Relaxed structures from a DFT study of Ir on Mo's site at the 1/2⟨111⟩ screw dislocation in Mo (Im-3m)

They can include metastable forms and reference structures, such as a clean host or a free molecule. Learned potentials proposed many of the starting structures, and made any amorphous part.

The defect in the dipole's cell (IrMo692), relaxed in PBEsol with the first 510 atoms held:
693
Lattice="26.8772 -24.396 1.3538 26.8772 24.396 -1.3538 0 0 8.1315" pbc="T T T"
Mo 27.551 21.079 -1.038
Mo 37.763 12.198 -0.619
Mo 18.612 9.994 -0.378
Mo 33.944 9.976 -0.445
Mo 33.944 14.419 -0.445
Mo 18.619 5.584 -0.28
Mo 22.465 7.778 -0.258
Mo 30.125 7.75 -0.296
Mo 26.304 9.98 -0.275
Mo 22.466 12.197 -0.3
Mo 30.128 12.197 -0.337
Mo 26.304 14.414 -0.275
Mo 22.464 16.616 -0.258
Mo 30.125 16.645 -0.294
Mo 30.104 3.303 -0.164
Mo 26.291 5.543 -0.197
Mo 26.291 18.851 -0.195
Mo 30.104 21.093 -0.162
Mo 18.591 1.157 -0.052
Mo 9.552 3.385 -0.087
Mo 22.445 3.35 -0.132
Mo 26.25 1.105 -0.048
Mo 26.25 23.29 -0.046
Mo 9.573 7.785 0.066
Mo 18.54 -3.298 0.217
Mo 14.756 -1.093 0.219
Mo 40.31 7.77 0.152
Mo 13.46 5.582 0.335
Mo 13.452 9.99 0.295
Mo 36.489 9.981 0.348
Mo 36.489 14.414 0.348
Mo 4.481 -1.073 0.375
Mo 50.574 -1.123 0.409
Mo 14.707 -5.544 0.492
Mo 8.275 1.167 0.533
Mo 17.328 7.789 0.514
Mo 32.672 7.75 0.537
Mo 32.672 12.197 0.495
Mo 32.671 16.646 0.538
Mo 4.43 3.369 0.609
Mo 21.183 9.991 0.593
Mo 28.854 9.975 0.601
Mo 25.027 12.197 0.622
Mo 21.183 14.403 0.593
Mo 28.854 14.42 0.602
Mo 10.887 -7.77 0.749
Mo 13.476 1.164 0.683
Mo 17.332 3.379 0.684
Mo 28.844 5.531 0.683
Mo 46.68 5.524 0.719
Mo 21.181 5.573 0.682
Mo 25.023 7.767 0.661
Mo 25.022 16.627 0.661
Mo 28.843 18.864 0.685
Mo 10.882 -3.336 0.824
Mo 28.804 1.088 0.845
Mo 24.998 3.333 0.777
Mo 8.274 5.585 0.841
Mo 24.997 21.062 0.779
Mo 24.946 -1.106 0.948
Mo 21.143 1.14 0.86
Mo 42.856 7.758 0.922
Mo 7.066 -5.528 0.996
Mo 17.288 -1.068 1.019
Mo 24.905 -18.852 1.096
Mo 24.905 -5.544 1.097
Mo 21.092 -3.304 1.065
Mo 12.16 3.405 1.129
Mo 12.16 7.783 1.13
Mo 39.037 9.986 1.128
Mo 32.578 -18.811 1.182
Mo 21.071 -16.646 1.194
Mo 28.732 -16.617 1.158
Mo 24.893 -14.415 1.175
Mo 21.069 -12.198 1.237
Mo 28.731 -12.198 1.2
Mo 24.893 -9.98 1.175
Mo 21.071 -7.75 1.196
Mo 28.732 -7.779 1.159
Mo 7.031 -1.067 1.238
Mo 17.253 -14.42 1.345
Mo 32.585 -14.402 1.279
Mo 17.252 -9.977 1.346
Mo 17.254 -5.528 1.26
Mo 35.217 7.758 1.334
Mo 16.033 9.992 1.327
Mo 35.216 12.198 1.302
Mo 35.217 16.638 1.335
Mo 13.438 -3.337 1.432
Mo 3.176 1.141 1.397
Mo 49.269 1.088 1.41
Mo 16.046 5.584 1.418
Mo 31.4 9.973 1.448
Mo 31.4 14.422 1.449
Mo 13.434 -12.198 1.52
Mo 13.433 -7.771 1.506
Mo 31.394 5.524 1.536
Mo 19.9 7.787 1.502
Mo 23.747 9.985 1.53
Mo 19.897 12.197 1.456
Mo 27.58 12.197 1.513
Mo 23.747 14.409 1.53
Mo 31.394 18.871 1.538
Mo 10.846 1.166 1.581
Mo 6.988 3.379 1.576
Mo 19.891 3.368 1.649
Mo 23.737 5.558 1.61
Mo 27.576 7.757 1.552
Mo 27.576 16.637 1.553
Mo 23.736 18.836 1.611
Mo 16.045 1.166 1.726
Mo 27.551 3.316 1.671
Mo 27.551 21.079 1.672
Mo 27.5 -23.273 1.845
Mo 9.613 -5.544 1.763
Mo 27.5 -1.123 1.845
Mo 23.697 1.122 1.766
Mo 23.645 -21.079 1.938
Mo 23.645 -3.317 1.94
Mo 19.838 -1.074 1.882
Mo 10.861 5.582 1.923
Mo 41.585 9.981 1.909
Mo 27.46 -18.837 2
Mo 27.46 -5.559 2.001
Mo 5.78 -3.297 2.04
Mo 9.564 -1.092 2.039
Mo 23.621 -16.638 2.058
Mo 31.297 -16.608 2.109
Mo 27.449 -14.409 2.081
Mo 23.616 -12.198 2.098
Mo 27.449 -9.986 2.081
Mo 23.62 -7.758 2.059
Mo 19.802 -5.525 2.075
Mo 15.989 -3.308 2.129
Mo 37.763 7.77 2.105
Mo 37.763 12.198 2.091
Mo 19.796 -14.423 2.162
Mo 31.3 -12.198 2.155
Mo 19.796 -9.974 2.163
Mo 1.927 -1.089 2.201
Mo 14.747 7.785 2.193
Mo 35.164 -14.403 2.285
Mo 15.981 -12.198 2.309
Mo 15.98 -7.759 2.277
Mo 51.823 1.105 2.303
Mo 5.729 1.157 2.31
Mo 14.768 3.384 2.347
Mo 18.612 9.994 2.332
Mo 33.944 9.976 2.265
Mo 33.944 14.419 2.266
Mo 47.969 3.303 2.419
Mo 18.619 5.584 2.431
Mo 30.125 7.75 2.415
Mo 26.304 9.98 2.436
Mo 22.466 12.197 2.411
Mo 30.128 12.197 2.373
Mo 26.304 14.414 2.436
Mo 30.125 16.645 2.417
Mo 12.16 -9.986 2.483
Mo 12.16 -5.555 2.483
Mo 12.159 -1.109 2.486
Mo 30.104 3.303 2.546
Mo 26.291 5.543 2.514
Mo 22.465 7.778 2.452
Mo 22.464 16.616 2.452
Mo 26.291 18.851 2.515
Mo 30.104 21.093 2.549
Mo 9.552 3.385 2.624
Mo 22.445 3.35 2.579
Mo 26.25 1.105 2.663
Mo 18.591 1.157 2.659
Mo 26.25 23.29 2.665
Mo 26.199 -21.062 2.832
Mo 8.331 -3.307 2.838
Mo 26.198 -3.333 2.834
Mo 22.392 -1.089 2.766
Mo 9.573 7.785 2.777
Mo 22.353 -18.865 2.926
Mo 30.016 -18.822 2.929
Mo 26.174 -16.628 2.949
Mo 26.174 -7.768 2.95
Mo 22.352 -5.531 2.928
Mo 18.54 -3.298 2.928
Mo 14.756 -1.093 2.93
Mo 40.31 7.77 2.862
Mo 22.342 -14.42 3.009
Mo 30.013 -14.404 3.018
Mo 26.17 -12.198 2.989
Mo 22.342 -9.975 3.01
Mo 30.013 -9.992 3.018
Mo 13.46 5.582 3.046
Mo 13.452 9.99 3.005
Mo 18.525 -16.647 3.072
Mo 33.869 -16.606 3.099
Mo 18.525 -12.198 3.116
Mo 18.525 -7.75 3.074
Mo 4.481 -1.073 3.086
Mo 50.574 -1.123 3.12
Mo 36.489 9.981 3.058
Mo 36.489 14.414 3.059
Mo 14.707 -5.544 3.203
Mo 8.275 1.167 3.243
Mo 17.328 7.789 3.224
Mo 32.672 7.75 3.247
Mo 32.672 12.197 3.205
Mo 32.671 16.646 3.249
Mo 37.745 -14.406 3.317
Mo 14.708 -9.982 3.263
Mo 4.43 3.369 3.32
Mo 21.183 9.991 3.303
Mo 28.854 9.975 3.312
Mo 25.027 12.197 3.332
Mo 21.183 14.403 3.303
Mo 28.854 14.42 3.313
Mo 13.476 1.164 3.394
Mo 17.332 3.379 3.394
Mo 28.844 5.531 3.393
Mo 46.68 5.524 3.429
Mo 21.181 5.573 3.393
Mo 25.023 7.767 3.371
Mo 25.022 16.627 3.372
Mo 28.844 18.864 3.396
Mo 10.887 -7.77 3.459
Mo 10.882 -3.336 3.535
Mo 24.998 3.333 3.488
Mo 24.997 21.062 3.489
Mo 21.143 1.14 3.571
Mo 28.804 1.088 3.556
Mo 8.274 5.585 3.552
Mo 42.856 7.758 3.633
Mo 28.753 -21.045 3.743
Mo 7.066 -5.528 3.707
Mo 17.288 -1.068 3.73
Mo 24.946 -1.106 3.658
Mo 24.905 -18.852 3.806
Mo 24.905 -5.544 3.808
Mo 21.092 -3.304 3.775
Mo 12.16 3.405 3.839
Mo 12.16 7.783 3.84
Mo 39.037 9.986 3.839
Mo 32.578 -18.811 3.893
Mo 21.071 -16.646 3.905
Mo 28.732 -16.617 3.869
Mo 24.893 -14.415 3.885
Mo 21.069 -12.198 3.948
Mo 28.731 -12.198 3.911
Mo 24.893 -9.98 3.886
Mo 21.071 -7.75 3.906
Mo 28.732 -7.779 3.869
Mo 7.031 -1.067 3.949
Mo 32.585 -14.402 3.989
Mo 17.254 -5.528 3.97
Mo 35.217 7.758 4.045
Mo 16.033 9.992 4.037
Mo 35.216 12.198 4.013
Mo 35.217 16.638 4.045
Mo 17.253 -14.42 4.055
Mo 17.253 -9.977 4.056
Mo 13.438 -3.337 4.143
Mo 3.176 1.141 4.108
Mo 49.269 1.088 4.12
Mo 16.046 5.584 4.129
Mo 13.434 -12.198 4.23
Mo 13.433 -7.771 4.217
Mo 31.394 5.524 4.246
Mo 19.9 7.787 4.213
Mo 23.747 9.985 4.24
Mo 31.4 9.973 4.158
Mo 19.897 12.197 4.166
Mo 27.58 12.197 4.223
Mo 23.747 14.409 4.24
Mo 31.4 14.422 4.159
Mo 31.394 18.871 4.248
Mo 10.846 1.166 4.292
Mo 6.988 3.379 4.286
Mo 23.737 5.558 4.321
Mo 27.576 7.757 4.262
Mo 27.576 16.637 4.264
Mo 23.736 18.836 4.321
Mo 16.045 1.166 4.437
Mo 27.551 3.316 4.381
Mo 19.891 3.368 4.359
Mo 27.551 21.079 4.383
Mo 9.613 -5.544 4.473
Mo 23.697 1.122 4.476
Mo 27.5 -23.273 4.556
Mo 23.645 -21.079 4.649
Mo 19.838 -1.074 4.593
Mo 27.5 -1.123 4.556
Mo 10.861 5.582 4.634
Mo 41.585 9.981 4.619
Mo 27.46 -18.837 4.71
Mo 27.46 -5.559 4.711
Mo 23.645 -3.317 4.651
Mo 9.564 -1.092 4.749
Mo 23.621 -16.638 4.768
Mo 31.297 -16.608 4.82
Mo 27.449 -14.409 4.792
Mo 23.616 -12.198 4.809
Mo 27.449 -9.986 4.792
Mo 23.62 -7.758 4.77
Mo 19.802 -5.525 4.785
Mo 5.78 -3.298 4.751
Mo 15.989 -3.308 4.839
Mo 37.763 7.77 4.815
Mo 37.763 12.198 4.802
Mo 19.796 -14.423 4.873
Mo 31.3 -12.198 4.865
Mo 19.796 -9.974 4.874
Mo 1.927 -1.089 4.911
Mo 14.747 7.785 4.903
Mo 35.164 -14.403 4.996
Mo 15.981 -12.198 5.019
Mo 15.98 -7.759 4.987
Mo 51.823 1.105 5.013
Mo 5.729 1.157 5.021
Mo 18.612 9.994 5.043
Mo 33.944 9.976 4.976
Mo 33.944 14.419 4.976
Mo 47.969 3.303 5.129
Mo 14.768 3.384 5.058
Mo 18.619 5.584 5.141
Mo 30.125 7.75 5.125
Mo 26.304 9.98 5.146
Mo 22.466 12.197 5.121
Mo 30.128 12.197 5.084
Mo 26.304 14.414 5.146
Mo 30.125 16.645 5.127
Mo 12.16 -9.986 5.193
Mo 12.16 -5.555 5.193
Mo 12.159 -1.109 5.196
Mo 26.291 5.543 5.224
Mo 22.465 7.778 5.163
Mo 22.464 16.616 5.163
Mo 26.291 18.851 5.226
Mo 30.104 3.303 5.257
Mo 9.552 3.385 5.334
Mo 22.445 3.35 5.289
Mo 30.104 21.093 5.259
Mo 26.25 1.105 5.373
Mo 18.591 1.157 5.369
Mo 26.25 23.29 5.375
Mo 26.199 -21.062 5.543
Mo 8.331 -3.307 5.549
Mo 26.198 -3.333 5.544
Mo 22.392 -1.089 5.476
Mo 9.573 7.785 5.487
Mo 22.353 -18.865 5.636
Mo 30.016 -18.822 5.64
Mo 22.352 -5.531 5.639
Mo 18.54 -3.298 5.638
Mo 14.756 -1.093 5.64
Mo 40.31 7.77 5.573
Mo 26.174 -16.628 5.66
Mo 22.342 -14.42 5.719
Mo 30.013 -14.404 5.729
Mo 26.17 -12.198 5.7
Mo 22.342 -9.975 5.72
Mo 30.013 -9.992 5.729
Mo 26.174 -7.768 5.661
Mo 13.452 9.99 5.716
Mo 18.525 -16.647 5.783
Mo 33.869 -16.606 5.809
Mo 18.525 -12.198 5.827
Mo 18.525 -7.75 5.785
Mo 4.481 -1.073 5.796
Mo 50.574 -1.123 5.83
Mo 13.46 5.582 5.756
Mo 36.489 9.981 5.769
Mo 36.489 14.414 5.769
Mo 14.707 -5.544 5.913
Mo 17.328 7.789 5.935
Mo 32.672 12.197 5.916
Mo 37.745 -14.406 6.027
Mo 14.708 -9.982 5.973
Mo 8.275 1.167 5.954
Mo 4.43 3.369 6.03
Mo 32.672 7.75 5.958
Mo 21.183 9.991 6.014
Mo 28.854 9.975 6.022
Mo 25.027 12.197 6.043
Mo 21.183 14.403 6.014
Mo 28.854 14.42 6.024
Mo 32.671 16.646 5.96
Mo 13.476 1.164 6.105
Mo 17.332 3.379 6.105
Mo 28.844 5.531 6.104
Mo 46.68 5.524 6.14
Mo 21.181 5.573 6.103
Mo 25.023 7.767 6.082
Mo 25.022 16.627 6.083
Mo 28.844 18.864 6.107
Mo 10.887 -7.77 6.17
Mo 10.882 -3.336 6.245
Mo 24.998 3.333 6.198
Mo 24.997 21.062 6.2
Mo 21.143 1.14 6.281
Mo 28.804 1.088 6.266
Mo 8.274 5.585 6.262
Mo 42.856 7.758 6.343
Mo 7.066 -5.528 6.417
Mo 17.288 -1.068 6.44
Mo 24.946 -1.106 6.369
Mo 28.753 -21.045 6.454
Mo 24.905 -18.852 6.517
Mo 24.905 -5.544 6.518
Mo 21.092 -3.304 6.486
Mo 39.037 9.986 6.549
Mo 32.578 -18.811 6.603
Mo 21.071 -16.646 6.615
Mo 28.732 -16.617 6.579
Mo 24.893 -14.415 6.596
Mo 28.731 -12.198 6.621
Mo 24.893 -9.98 6.596
Mo 21.071 -7.75 6.617
Mo 28.732 -7.779 6.58
Mo 12.16 3.405 6.55
Mo 12.16 7.783 6.551
Mo 32.585 -14.402 6.7
Mo 21.069 -12.198 6.658
Mo 17.254 -5.528 6.681
Mo 7.031 -1.067 6.659
Mo 16.033 9.992 6.748
Mo 35.216 12.198 6.724
Mo 17.253 -14.42 6.766
Mo 17.253 -9.977 6.767
Mo 3.176 1.141 6.819
Mo 49.269 1.088 6.83
Mo 16.046 5.584 6.839
Mo 35.217 7.758 6.756
Mo 35.217 16.638 6.756
Mo 13.434 -12.198 6.941
Mo 13.433 -7.771 6.927
Mo 13.438 -3.337 6.854
Mo 19.9 7.787 6.924
Mo 31.4 9.973 6.869
Mo 19.897 12.197 6.877
Mo 27.58 12.197 6.934
Mo 31.4 14.422 6.87
Mo 10.846 1.166 7.003
Mo 6.988 3.379 6.997
Mo 31.394 5.524 6.957
Mo 23.737 5.558 7.032
Mo 27.576 7.757 6.973
Mo 23.747 9.985 6.951
Mo 23.747 14.409 6.951
Mo 27.576 16.637 6.974
Mo 23.736 18.836 7.032
Mo 31.394 18.871 6.959
Mo 16.045 1.166 7.148
Mo 27.551 3.316 7.092
Mo 19.891 3.368 7.07
Mo 9.613 -5.544 7.184
Mo 23.697 1.122 7.187
Mo 27.5 -23.273 7.266
Mo 19.838 -1.074 7.304
Mo 27.5 -1.123 7.266
Mo 10.861 5.582 7.345
Mo 41.585 9.981 7.329
Mo 23.645 -21.079 7.359
Mo 27.46 -18.837 7.421
Mo 27.46 -5.559 7.421
Mo 23.645 -3.317 7.361
Mo 23.621 -16.638 7.479
Mo 31.297 -16.608 7.53
Mo 27.449 -14.409 7.502
Mo 23.616 -12.198 7.519
Mo 27.449 -9.986 7.502
Mo 23.62 -7.758 7.48
Mo 19.802 -5.525 7.496
Mo 5.78 -3.297 7.462
Mo 15.989 -3.308 7.55
Mo 9.564 -1.092 7.46
Mo 37.763 7.77 7.526
Mo 19.796 -14.423 7.583
Mo 31.3 -12.198 7.575
Mo 19.796 -9.974 7.584
Mo 1.927 -1.089 7.622
Mo 14.747 7.785 7.614
Mo 35.164 -14.403 7.705
Mo 15.981 -12.198 7.729
Mo 15.98 -7.759 7.698
Mo 51.823 1.105 7.724
Mo 5.729 1.157 7.732
Mo 47.969 3.303 7.84
Mo 14.768 3.384 7.769
Mo 12.16 -9.986 7.904
Mo 12.16 -5.555 7.904
Mo 12.159 -1.109 7.907
Mo 22.392 -1.089 8.187
Mo 26.199 -21.062 8.253
Mo 22.353 -18.865 8.346
Mo 22.352 -5.531 8.349
Mo 8.33 -3.307 8.26
Mo 26.198 -3.333 8.254
Mo 30.016 -18.822 8.35
Mo 26.174 -16.628 8.37
Mo 22.342 -14.42 8.429
Mo 30.013 -14.404 8.439
Mo 26.17 -12.198 8.41
Mo 22.342 -9.975 8.43
Mo 30.013 -9.992 8.439
Mo 26.174 -7.768 8.371
Mo 18.525 -16.647 8.493
Mo 33.869 -16.606 8.519
Mo 18.525 -12.198 8.537
Mo 18.525 -7.75 8.495
Mo 37.745 -14.406 8.737
Mo 14.708 -9.982 8.684
Mo 28.753 -21.045 9.164
Mo 14.743 12.194 -0.547
Mo 18.615 14.401 -0.368
Mo 44.133 5.531 -0.071
Mo 40.31 3.334 0.133
Mo 46.751 -3.365 0.351
Mo 36.488 5.548 0.386
Mo 37.729 -5.669 0.544
Mo 36.478 1.111 0.49
Mo 17.324 12.196 0.472
Mo 37.741 -10 0.596
Mo 42.884 -1.137 0.604
Mo 46.706 1.075 0.576
Mo 32.659 3.3 0.642
Mo 21.175 18.824 0.706
Mo 32.629 -1.154 0.849
Mo 41.629 -7.799 0.852
Mo 42.863 3.317 0.851
Mo 36.492 -3.384 1.041
Mo 28.761 -3.349 1.012
Mo 32.587 -5.583 1.123
Mo 45.485 -5.583 1.123
Mo 39.033 1.118 1.131
Mo 39.037 5.556 1.13
Mo 41.6 -3.372 1.191
Mo 49.313 -3.349 1.242
Mo 32.581 -9.995 1.265
Mo 16.039 14.4 1.337
Mo 36.453 -12.202 1.445
Mo 36.436 -7.811 1.401
Mo 45.442 -1.153 1.401
Mo 35.21 3.316 1.411
Mo 19.902 16.609 1.518
Mo 45.414 3.3 1.614
Mo 40.333 -9.997 1.653
Mo 40.327 -5.611 1.69
Mo 35.179 -1.145 1.654
Mo 31.366 1.075 1.68
Mo 41.588 1.103 1.776
Mo 44.207 -7.791 1.893
Mo 31.328 -3.364 1.899
Mo 41.585 5.547 1.875
Mo 31.294 -7.786 2.088
Mo 35.154 -5.586 2.117
Mo 37.758 3.341 2.137
Mo 44.198 -3.378 2.157
Mo 14.743 12.195 2.163
Mo 35.158 -9.994 2.269
Mo 37.707 -1.06 2.291
Mo 48.008 -1.14 2.252
Mo 33.94 5.531 2.33
Mo 18.615 14.401 2.342
Mo 39.015 -3.389 2.427
Mo 39.036 -12.201 2.48
Mo 39.039 -7.799 2.479
Mo 33.922 1.079 2.476
Mo 44.147 1.082 2.493
Mo 44.133 5.531 2.639
Mo 30.065 -1.14 2.711
Mo 40.314 -1.092 2.733
Mo 42.917 -5.583 2.83
Mo 33.89 -3.374 2.794
Mo 40.311 3.336 2.839
Mo 30.022 -5.571 2.902
Mo 33.873 -12.199 3.137
Mo 33.862 -7.79 3.068
Mo 46.751 -3.365 3.062
Mo 36.489 5.546 3.096
Mo 37.743 -5.587 3.236
Mo 36.474 1.117 3.2
Mo 17.324 12.197 3.182
Mo 37.741 -9.997 3.306
Mo 42.9 -1.137 3.311
Mo 46.706 1.075 3.285
Mo 32.658 3.301 3.352
Mo 21.174 18.824 3.417
Mo 41.622 -7.784 3.557
Mo 32.625 -1.15 3.561
Mo 42.864 3.316 3.561
Mo 28.761 -3.349 3.722
Mo 32.585 -5.582 3.833
Mo 45.488 -5.582 3.836
Mo 36.435 -3.364 3.759
Mo 39.037 5.556 3.841
Mo 41.636 -3.368 3.891
Mo 39.036 1.153 3.85
Mo 32.581 -9.994 3.976
Mo 49.312 -3.35 3.953
Mo 16.037 14.402 4.045
Mo 36.45 -7.783 4.106
Mo 45.448 -1.15 4.113
Mo 35.209 3.315 4.124
Mo 36.453 -12.201 4.155
Mo 19.902 16.608 4.23
Mo 45.415 3.302 4.326
Mo 40.331 -9.997 4.361
Mo 40.327 -5.588 4.414
Mo 35.176 -1.137 4.367
Mo 31.366 1.075 4.391
Mo 41.597 1.117 4.491
Mo 44.211 -7.791 4.6
Mo 31.324 -3.364 4.611
Mo 41.585 5.547 4.586
Mo 31.294 -7.786 4.8
Mo 35.158 -5.579 4.832
Mo 44.186 -3.376 4.874
Mo 37.761 3.336 4.851
Mo 14.744 12.194 4.873
Mo 35.158 -9.996 4.977
Mo 37.744 -1.077 4.988
Mo 48.009 -1.14 4.963
Mo 33.94 5.531 5.04
Mo 18.616 14.4 5.053
Mo 39.037 -12.201 5.191
Mo 39.033 -7.799 5.182
Mo 39.06 -3.371 5.168
Mo 33.924 1.082 5.188
Mo 44.149 1.079 5.204
Mo 44.134 5.532 5.349
Mo 30.065 -1.14 5.422
Mo 40.361 -1.049 5.429
Mo 42.92 -5.585 5.544
Mo 33.875 -3.375 5.511
Mo 30.021 -5.571 5.613
Mo 40.314 3.341 5.555
Mo 33.873 -12.2 5.847
Mo 33.866 -7.789 5.774
Mo 46.746 -3.365 5.774
Mo 36.488 5.547 5.807
Mo 36.482 1.104 5.916
Mo 17.323 12.197 5.893
Mo 37.74 -9.997 6.014
Mo 37.747 -5.603 5.96
Mo 42.898 -1.145 6.024
Mo 46.707 1.075 5.996
Mo 32.659 3.301 6.064
Mo 21.175 18.824 6.128
Mo 41.636 -7.811 6.262
Mo 32.631 -1.152 6.273
Mo 42.863 3.317 6.272
Mo 28.761 -3.349 6.433
Mo 32.589 -5.583 6.546
Mo 45.488 -5.583 6.546
Mo 36.476 -3.364 6.452
Mo 41.573 -3.384 6.611
Mo 39.036 1.122 6.575
Mo 39.036 5.555 6.553
Mo 32.582 -9.994 6.686
Mo 49.313 -3.35 6.663
Mo 36.444 -7.796 6.81
Mo 45.444 -1.154 6.826
Mo 35.209 3.317 6.834
Mo 16.04 14.397 6.758
Mo 36.453 -12.201 6.865
Mo 19.901 16.608 6.94
Mo 45.414 3.3 7.037
Mo 40.332 -10 7.071
Mo 40.348 -5.669 7.106
Mo 35.19 -1.137 7.075
Mo 31.367 1.075 7.101
Mo 41.594 1.113 7.204
Mo 44.209 -7.793 7.312
Mo 31.323 -3.364 7.322
Mo 41.586 5.548 7.296
Mo 31.295 -7.786 7.509
Mo 35.161 -5.59 7.542
Mo 44.166 -3.379 7.579
Mo 37.763 3.333 7.558
Mo 35.156 -9.999 7.688
Mo 37.77 -1.144 7.67
Mo 48.007 -1.14 7.674
Mo 33.94 5.53 7.751
Mo 39.037 -12.203 7.901
Mo 39.036 -7.814 7.895
Ir 39.023 -3.534 7.864
Mo 33.927 1.077 7.9
Mo 44.145 1.076 7.912
Mo 30.067 -1.139 8.132
Mo 33.909 -3.377 8.218
Mo 40.29 -1.148 8.185
Mo 30.021 -5.571 8.323
Mo 42.916 -5.593 8.251
Mo 33.864 -7.792 8.486
Mo 33.873 -12.199 8.558
